Relaxed crystal structures

BaRh2B2 (I4/mmm), relaxed in r2SCAN+rVV10:
{"group": "I4/mmm", "cell": {"a": 3.898, "c": 11.359}, "sites": [["Ba", "2a", 0, 0, 0], ["Rh", "4d", 0, 0.5, 0.25], ["B", "4e", 0, 0, 0.3183]]}

CsPt2B2 (I4/mmm), relaxed in r2SCAN+rVV10:
{"group": "I4/mmm", "cell": {"a": 3.823, "c": 13.699}, "sites": [["Cs", "2a", 0, 0, 0], ["Pt", "4d", 0, 0.5, 0.25], ["B", "4e", 0, 0, 0.3215]]}

Pt2B2Xe (I4/mmm), no spin, relaxed in r2SCAN+rVV10:
{"group": "I4/mmm", "cell": {"a": 3.944, "c": 15.763}, "sites": [["Xe", "2a", 0, 0, 0], ["Pt", "4d", 0, 0.5, 0.25], ["B", "4e", 0, 0, 0.2962]]}

CsOs2B2 (I4/mmm), relaxed in r2SCAN+rVV10:
{"group": "I4/mmm", "cell": {"a": 3.958, "c": 13.131}, "sites": [["Cs", "2a", 0, 0, 0], ["Os", "4d", 0, 0.5, 0.25], ["B", "4e", 0, 0, 0.2993]]}

CsRh2B2 (I4/mmm), relaxed in r2SCAN+rVV10:
{"group": "I4/mmm", "cell": {"a": 3.932, "c": 12.959}, "sites": [["Cs", "2a", 0, 0, 0], ["Rh", "4d", 0, 0.5, 0.25], ["B", "4e", 0, 0, 0.2992]]}
